Relaxed structures: Zr3Si on amorphous HfO2

The learned potential PET-MAD made the oxide and the electrode by melting and quenching. DFT then relaxed the atoms toward forces of 0.1 eV/Å.

A periodic stack of oxide and electrode (Hf42O84Si15Zr43), relaxed in r2SCAN:
184
Lattice="10.5 0 0 0 10.5 0 0 0 25.8468" pbc="T T T"
O 6.805 1.308 0.124
Hf 2.79 2.229 0.101
O 1.132 3.667 0.214
Hf 2.571 7.806 0.175
O 3.761 4.041 0.434
O 8.289 3.793 0.565
Hf 5.285 0.017 0.685
Hf 6.266 3.219 0.709
O 4.113 6.671 0.984
O 0.97 8.809 0.979
Hf 6.116 6.725 1.071
O 6.476 8.818 1.099
O 9.681 5.892 1.2
O 3.683 9.241 1.178
O 1.716 6.293 1.398
O 4.64 1.921 1.46
O 9.062 8.726 1.451
O 1.832 1.233 1.553
Hf 10.15 3.977 1.575
Hf 10.268 10.47 1.661
O 10.036 2.013 2.249
O 5.593 4.846 2.192
Hf 3.165 5.081 2.159
Hf 0.073 7.352 2.275
O 7.451 6.673 2.501
O 8.386 0.178 2.749
O 5.553 10.463 2.792
O 6.935 2.616 2.862
O 1.199 3.952 2.958
Hf 7.419 8.875 3.019
Hf 3.76 9.231 3.223
O 2.002 8.175 3.33
Hf 1.633 1.916 3.444
O 9 4.163 3.431
O 5.325 7.992 3.505
Hf 5.069 1.921 3.556
O 3.389 3.161 3.565
Hf 7.036 4.887 3.648
O 0.571 0.066 3.659
Hf 8.657 1.906 3.773
O 9.242 8.23 3.949
O 3.344 0.639 4.025
O 3.357 5.801 4.008
O 0.5 6.239 3.968
O 5.575 3.815 4.721
O 0.142 2.405 4.909
O 6.937 6.348 4.944
Hf 10.491 4.491 4.951
Hf 2.036 7.105 5.03
O 7.109 8.976 5.106
O 5.871 1.053 5.307
O 3.585 8.688 5.305
O 8.806 0.618 5.412
Hf 3.708 4.36 5.585
Hf 5.471 7.704 5.605
Hf 0.124 10.002 5.606
Hf 8.622 7.56 5.776
O 9.314 5.73 6.002
O 0.5 8.084 5.973
O 1.713 5.013 6.054
Hf 3.91 0.261 6.172
O 3.807 2.379 6.239
O 1.874 0.202 6.304
O 4.275 6.222 6.362
Zr 6.272 2.895 6.568
Hf 7.176 10.48 6.693
Zr 9.493 2.1 6.949
O 5.355 9.413 7.03
O 6.887 7.086 7.206
O 8.762 9.07 7.193
Zr 8.468 4.779 7.65
Zr 5.364 5.563 8.105
Zr 1.102 4.441 8.222
Zr 1.715 0.505 8.415
Zr 4.002 2.569 8.413
Zr 9.492 10.218 8.928
Zr 7.532 7.921 9.019
Zr 4.762 9.775 9.144
Zr 7.354 1.919 9.36
Si 10.316 2.36 9.508
Si 9.703 6.239 9.539
Zr 2.251 7.836 9.735
Si 3.261 4.908 9.899
Si 7.306 5.442 10.006
Si 5.026 1.339 10.881
Zr 5.068 7.024 10.885
Zr 2.331 2.385 11.002
Zr 5.455 3.909 11.054
Zr 10.025 8.422 11.056
Si 1.63 10.174 11.148
Zr 1.043 5.556 11.335
Zr 9.122 3.955 11.412
Zr 7.205 9.526 12.029
Zr 9.76 0.975 12.065
Zr 7.943 6.753 12.281
Zr 4.136 9.722 12.281
Zr 7.077 1.924 12.871
Zr 1.621 8.046 13.03
Zr 3.42 5.413 13.091
Si 1.25 3.363 13.273
Zr 4.151 2.357 13.515
Si 5.534 7.382 13.557
Zr 6.484 4.76 13.742
Si 9.409 8.877 13.678
Zr 1.575 0.487 14.011
Zr 10.224 5.852 14.2
Si 5.737 0.092 14.525
Zr 9.473 2.891 14.774
Zr 3.753 8.749 15.178
Si 2.163 6.312 15.344
Zr 8.306 0.315 15.429
Zr 7.427 7.942 15.436
Si 3.739 1.061 15.89
Zr 1.959 3.266 15.999
Zr 0.416 8.49 15.974
Zr 5.986 2.612 16.093
Zr 4.856 5.804 16.087
Zr 7.934 5.063 16.267
Si 0.255 0.886 16.393
Zr 5.619 9.934 17.312
Zr 0.431 5.809 17.374
Si 2.709 7.487 17.355
Zr 2.303 10.288 17.636
Zr 9.543 2.815 17.778
Si 7.355 1.311 18.117
O 8.97 4.905 18.102
Zr 9.127 9.759 18.289
O 7.686 8.204 18.872
O 0 6.786 19.291
O 5.005 9.687 19.349
O 2.514 0.661 19.469
Hf 6.287 3.431 19.461
Hf 8.479 6.374 19.5
Hf 1.112 2.046 20.031
O 1.934 3.866 20.123
O 6.7 5.367 20.087
O 4.647 2.659 20.309
Hf 6.586 8.858 20.446
O 9.28 9.74 20.579
Hf 4.223 0.577 20.67
Hf 8.295 1.158 20.654
Hf 1.06 5.745 20.771
O 9.507 5.242 20.913
O 7.632 3.086 21
O 6.576 0.134 21.334
O 5.23 7.635 21.305
O 7.912 7.409 21.368
O 10.111 1.996 21.491
O 3.017 5.769 21.546
O 2.438 1.736 21.714
Hf 3.342 3.646 21.713
O 3.354 9.509 21.755
O 1.137 7.473 21.901
Hf 6.368 6.051 22.046
Hf 10.045 8.715 22.107
Hf 9.179 3.781 22.223
O 0.807 4.433 22.343
O 5.126 4.431 22.4
Hf 3.41 7.56 22.534
O 4.594 1.1 22.671
O 0.645 10.231 22.802
O 8.144 1.444 23.107
O 7.826 5.069 23.2
Hf 2.77 0.226 23.381
O 5.048 6.694 23.589
O 8.933 8.945 23.674
Hf 6.26 1.236 23.811
O 2.987 3.602 23.778
Hf 10.077 1.174 23.875
O 9.913 3.235 24.073
O 2.844 8.78 24.194
Hf 1.17 4.717 24.286
Hf 4.515 4.872 24.417
O 10.219 6.027 24.415
O 1.511 1.416 24.529
O 2.659 6.168 24.472
O 5.63 3.006 24.603
O 6.293 9.862 24.608
O 3.925 0.735 25.098
Hf 8.485 5.439 25.119
O 7.63 7.185 25.435
Hf 8.05 9.16 25.411
O 9.517 0.301 25.616
O 6.246 5.155 25.595

A periodic stack of oxide and electrode (Hf42O84Si15Zr43), relaxed in r2SCAN:
184
Lattice="10.5 0 0 0 10.5 0 0 0 25.6872" pbc="T T T"
O 7.522 1.741 0.046
O 2.724 4.353 0.051
Hf 0.86 0.064 0.241
O 8.943 7.115 0.196
O 6.977 8.943 0.237
Hf 0.325 3.822 0.271
O 9.23 10.226 0.441
O 6.645 5.593 0.546
Hf 7.309 3.7 0.725
Hf 4.449 5.558 0.692
Hf 0.733 7.079 0.866
O 2.763 6.944 0.973
O 5.044 1.21 1.169
Hf 3.417 2.618 1.153
Hf 7.182 7.365 1.337
O 2.083 9.607 1.62
O 9.312 3.307 1.7
O 1.496 3 1.817
Hf 8.873 1.236 1.876
O 5.217 7.143 1.885
Hf 3.796 8.593 1.87
O 0.106 5.447 2.024
O 4.286 4.281 2.212
O 0.27 0.554 2.252
O 7.007 2.71 2.477
O 0.12 7.992 2.581
O 7.474 0.146 2.9
O 8 7.974 3.012
Hf 5.626 1.235 3.18
O 3.647 2.038 3.198
O 4.67 9.842 3.171
O 7.42 5.479 3.429
Hf 0.446 3.557 3.473
Hf 1.033 9.581 3.475
Hf 9.493 6.534 3.656
O 9.218 2.146 3.806
O 2.859 8.128 3.815
O 2.053 4.738 4.175
Hf 7.733 3.566 4.329
Hf 3.949 3.822 4.252
O 9.578 4.647 4.483
O 9.774 9.948 4.484
O 5.718 2.819 4.593
Hf 7.695 9.325 4.576
O 4.509 5.743 4.752
O 0.9 2.237 4.945
O 0.533 6.96 4.936
O 6.049 0.19 4.989
O 2.249 10.323 5.005
Hf 6.444 6.349 5.074
Hf 2.514 6.563 5.143
Hf 4.186 9.518 5.204
O 8.458 7.328 5.342
O 5.978 8.284 5.404
Hf 9.624 1.191 5.592
O 7.962 2.265 5.999
O 7.038 4.676 5.956
O 3.267 3.304 6.173
Hf 2.286 1.516 6.274
O 8.17 10.262 6.401
O 3.623 7.986 6.481
O 4.208 0.659 6.637
Hf 6.433 1.086 6.826
Zr 10.108 6.995 6.874
O 0.327 0.962 7.155
Zr 5.556 7.81 7.919
Zr 6.842 4.792 7.985
Zr 2.992 4.165 8.111
Zr 2.301 7.657 8.158
Zr 9.133 9.746 8.309
Si 8.233 7.043 8.875
Zr 3.82 0.986 8.966
Zr 0.825 1.918 8.992
Si 6.279 10.216 9.129
Zr 10.266 4.802 9.172
Si 1.461 9.854 9.649
Zr 7.76 2.037 9.738
Si 5.239 3.31 9.985
Zr 4.839 5.934 10.361
Si 2.109 6.038 10.428
Zr 10.406 7.644 10.467
Zr 3.843 8.678 10.525
Zr 7.817 5.301 11.012
Zr 7.41 8.701 11.019
Si 9.994 2.953 11.208
Zr 2.653 3.548 11.264
Zr 9.847 0.146 11.357
Zr 5.571 0.927 11.62
Zr 2.595 0.638 11.833
Zr 0.186 5.203 12.559
Zr 5.31 3.965 12.894
Zr 3.091 6.554 13.051
Zr 8.227 2.286 13.211
Zr 5.987 7.164 13.158
Si 4.3 9.451 13.176
Zr 9.056 7.547 13.501
Zr 0.698 1.929 13.575
Si 7.848 5.046 13.731
Si 9.561 10.18 13.999
Zr 1.632 9.262 14.147
Zr 6.889 10.017 14.271
Zr 2.498 4.32 14.638
Zr 3.949 1.341 14.708
Si 0.739 6.63 14.959
Zr 9.817 4.139 15.406
Si 4.681 5.748 15.461
Zr 4.596 8.637 15.696
Zr 6.487 3.3 15.76
Zr 7.237 6.644 16
Si 1.526 2.346 16.096
Zr 9.056 1.129 16.178
Zr 9.959 8.729 16.591
Si 7.254 9.314 16.819
Zr 2.588 7.099 16.928
Zr 2.114 10.412 17.026
Zr 3.775 3.373 17.394
Si 8.247 4.708 17.499
Zr 5.494 0.707 17.558
Zr 10.462 6.215 17.833
Zr 0.283 3.285 18.346
Si 10.303 0.511 18.512
Zr 7.948 2.324 18.658
O 4.124 4.805 18.944
O 9.432 8.035 18.943
O 4.228 1.962 19.069
Hf 6.109 5.316 19.106
O 2.873 7.364 19.118
O 2.745 10.025 19.118
Hf 7.926 9.625 19.444
Hf 1.078 8.676 19.55
O 5.612 10.076 19.641
Hf 2.384 5.408 19.877
O 5.461 7.138 19.94
Hf 2.477 1.358 20.048
O 1.758 3.322 19.957
O 6.563 3.444 19.969
O 0.591 6.549 19.954
O 9.55 3.379 20.25
Hf 4.166 8.685 20.176
O 7.672 0.927 20.414
Hf 5.728 1.532 20.584
O 7.607 5.76 20.634
Hf 9.339 7.093 20.994
O 7.68 8.287 21.019
O 10.335 8.909 21.156
O 2.346 8.799 21.273
O 3.929 0.93 21.451
Hf 7.947 3.845 21.522
Hf 0.488 3.395 21.831
O 1.843 5.016 21.828
O 1.502 1.598 21.907
O 5.016 5.344 21.864
Hf 6.317 6.904 21.952
O 9.577 5.233 22.193
O 4.869 8.354 22.249
O 6.305 2.654 22.314
O 9.157 2.593 22.639
Hf 0.939 8.853 22.869
O 7.212 4.948 23.189
O 9.791 7.595 23.155
O 3.464 3.373 23.288
Hf 3.048 1.356 23.386
Hf 5.329 4.052 23.365
O 2.13 7.238 23.492
O 7.402 7.385 23.678
O 10.217 10.376 23.714
O 0.889 3.581 23.848
Hf 2.252 5.166 23.827
O 2.517 9.845 23.764
O 4.869 0.85 23.946
Hf 3.806 8.221 23.927
O 7.556 10.416 23.905
Hf 8.855 5.877 24.05
Hf 8.93 1.387 24.151
O 4.282 6.116 24.358
Hf 8.741 8.875 24.63
O 0.502 5.727 24.991
O 8.839 4.138 25.124
O 0.539 8.629 25.241
Hf 5.984 0.19 25.347
O 2.44 1.428 25.424
O 5.35 3.664 25.47
O 10.302 1.855 25.578
O 4.451 9.104 25.633

A periodic stack of oxide and electrode (Hf42O84Si15Zr43), relaxed in r2SCAN:
184
Lattice="10.5 0 0 0 10.5 0 0 0 25.7733" pbc="T T T"
Hf 5.726 1.52 0.166
Hf 8.519 4.485 0.185
Hf 3.48 8.986 0.212
Hf 0.419 1.213 0.277
Hf 3.478 4.085 0.275
Hf 8.912 8.963 0.297
Hf 5.892 6.663 0.55
O 1.972 0.011 0.798
O 4.588 0.05 1.122
O 7.16 8.409 1.136
O 10.101 7.626 1.231
O 2.15 7.823 1.274
O 5.122 2.948 1.397
O 1.881 5.306 1.394
O 7.085 0.819 1.544
O 7.195 5.298 1.523
O 2.512 2.676 1.613
O 9.774 4.756 1.746
O 4.479 5.359 1.834
O 4.635 7.956 1.825
O 10.363 2.124 1.936
O 9.64 10.09 1.873
Hf 2.871 0.803 2.551
Hf 1.021 3.817 2.559
Hf 6.046 9.63 2.643
Hf 3.044 6.604 2.672
Hf 8.634 1.343 2.847
Hf 5.812 4.033 2.911
O 7.677 3.178 3.07
Hf 0.12 8.555 3.052
Hf 8.623 5.26 3.431
O 1.607 9.967 3.452
O 4.468 0.154 3.657
O 1.276 7.04 3.717
O 9.041 7.233 3.69
O 2.358 4.635 3.921
O 6.602 5.692 3.86
O 7.633 10.47 3.9
O 2.012 1.864 4.073
O 10.254 4.067 4.089
O 4.847 3.201 4.427
O 5.86 8.594 4.354
O 3.684 6.775 4.592
O 9.74 1.459 4.681
O 10.038 9.326 4.903
Hf 5.594 6.738 5.277
Hf 1.042 0.303 5.372
Hf 2.922 3.168 5.408
O 8.827 5.341 5.524
Hf 1.795 6.079 5.535
Hf 4.675 10.037 5.713
Hf 9.027 7.518 5.756
Hf 8.369 0.382 5.899
Hf 9.983 3.38 6
O 6.356 0.597 6.077
O 7.982 2.683 6.164
O 5.844 4.787 6.173
O 2.615 9.791 6.18
O 4.044 1.604 6.25
Hf 5.925 2.654 6.274
O 1.29 2.244 6.493
O 3.195 4.976 6.502
O 0.334 7.115 6.492
O 4.871 8.175 6.706
O 8.145 9.056 6.806
O 10.166 0.297 7.094
Zr 7.703 4.949 7.258
Zr 6.711 7.862 7.945
Zr 4.715 5.341 8.013
Zr 1.864 4.121 8.121
Zr 3.339 8.814 8.212
Zr 3.76 1.763 8.45
Zr 10.441 6.511 8.564
Zr 0.669 1.367 8.705
Si 9.71 3.868 8.745
Zr 9.162 9.699 8.894
Si 6.04 3.132 9.013
Si 2.576 6.389 9.476
Zr 5.951 10.378 9.506
Si 1.05 8.659 9.784
Zr 8.368 1.905 10.191
Zr 7.608 5.139 10.186
Si 7.552 7.964 10.436
Si 2.292 2.555 10.665
Zr 4.161 4.646 10.776
Zr 4.919 7.622 10.82
Zr 2.779 10.4 10.82
Zr 0.398 4.462 11.155
Zr 5.312 2.072 11.403
Zr 9.851 7.807 11.783
Zr 2.179 7.202 12.075
Si 5.076 10.018 12.135
Zr 0.311 0.949 12.23
Zr 7.784 10.004 12.206
Zr 7.135 6.294 12.783
Zr 8.55 2.997 12.858
Zr 2.916 3.523 13.174
Si 4.396 6.044 13.199
Si 5.757 3.889 13.575
Zr 3.037 0.254 13.885
Zr 10.341 5.903 13.99
Zr 6.144 1.141 14.136
Zr 5.128 8.457 14.339
Zr 0.796 8.7 14.588
Zr 0.455 3.233 14.949
Zr 8.25 7.968 14.939
Zr 9.102 0.795 14.961
Zr 2.562 5.892 15.389
Zr 7.773 3.673 15.538
Zr 5.645 5.94 15.721
Zr 4.227 2.8 15.925
Si 4.627 0.103 16.145
Zr 1.521 0.823 16.403
Si 6.627 1.366 16.771
Si 9.758 9.497 16.939
Zr 0.025 6.835 17.099
Si 7.915 5.948 17.177
Zr 3.525 8.352 17.229
Zr 6.789 8.971 17.304
Si 2.003 3.552 17.377
Si 3.965 5.028 17.647
O 2.408 10.258 17.957
Zr 9.864 3.923 18.073
Zr 8.833 1.28 18.337
Zr 6.386 3.666 18.252
Hf 3.324 1.478 18.867
O 0.545 7.374 19.021
O 3.203 8.373 19.327
Hf 1.149 9.318 19.288
O 7.201 8.555 19.558
O 4.739 0.289 19.715
Hf 7.568 6.428 19.775
O 7.403 1.989 19.901
O 9.95 2.502 19.943
O 4.517 2.887 20.009
O 9.418 5.134 20.072
Hf 5.034 8.734 20.062
O 1.835 0.772 20.174
O 6.701 4.586 20.169
O 9.905 10.158 20.179
O 5.521 6.753 20.442
Hf 4.358 5.043 20.489
O 2.468 5.549 20.737
Hf 0.664 6.295 20.741
Hf 5.726 1.553 20.985
Hf 8.371 3.551 20.956
O 8.95 7.372 21.283
Hf 8.314 9.311 21.264
Hf 0.278 1.313 21.388
O 1.214 8.214 21.372
O 6.431 10.065 21.501
O 4.185 8.706 22.06
O 1.705 2.769 22.337
O 4.768 4.442 22.346
O 9.032 0.398 22.393
O 4.574 1.047 22.505
O 6.961 2.587 22.485
O 9.618 2.845 22.549
O 7.787 5.051 22.533
O 0.105 5.634 22.588
Hf 2.348 8.9 22.825
O 1.471 0.187 22.859
O 7.458 8.387 23.142
Hf 8.793 6.681 23.314
Hf 5.625 9.483 23.38
Hf 2.943 1.575 23.457
Hf 6.196 4.356 23.612
Hf 0.597 3.904 23.73
Hf 8.366 1.648 23.838
O 3.626 10.127 24.274
O 6.655 0.456 24.408
O 2.168 7.9 24.536
O 9.882 7.93 24.555
O 2.05 4.96 24.74
O 4.237 2.559 24.801
O 1.583 2.307 24.868
O 9.928 5.41 24.896
O 7.41 5.994 24.857
O 5.14 8.138 24.975
O 9.405 0.26 25.118
O 9.649 2.86 25.091
O 7.108 3.067 25.122
O 4.983 5.2 25.143
Hf 0.943 6.71 25.648
